Relaxed crystal structures

CuBO2 (R-3m), relaxed in HSE06:
{"group": "R-3m", "cell": {"a": 2.509, "c": 16.475}, "sites": [["Cu", "3a", 0, 0, 0], ["B", "3b", 0, 0, 0.5], ["O", "6c", 0, 0, 0.1142]]}

BiCuO2 (R-3m), relaxed in HSE06:
{"group": "R-3m", "cell": {"a": 3.705, "c": 17.343}, "sites": [["Cu", "3a", 0, 0, 0], ["Bi", "3b", 0, 0, 0.5], ["O", "6c", 0, 0, 0.1047]]}

CuScO2 (R-3m), relaxed in HSE06:
{"group": "R-3m", "cell": {"a": 3.165, "c": 15.152}, "sites": [["Cu", "3a", 0, 0, 0], ["Sc", "3b", 0, 0, 0.5], ["O", "6c", 0, 0, 0.237]]}
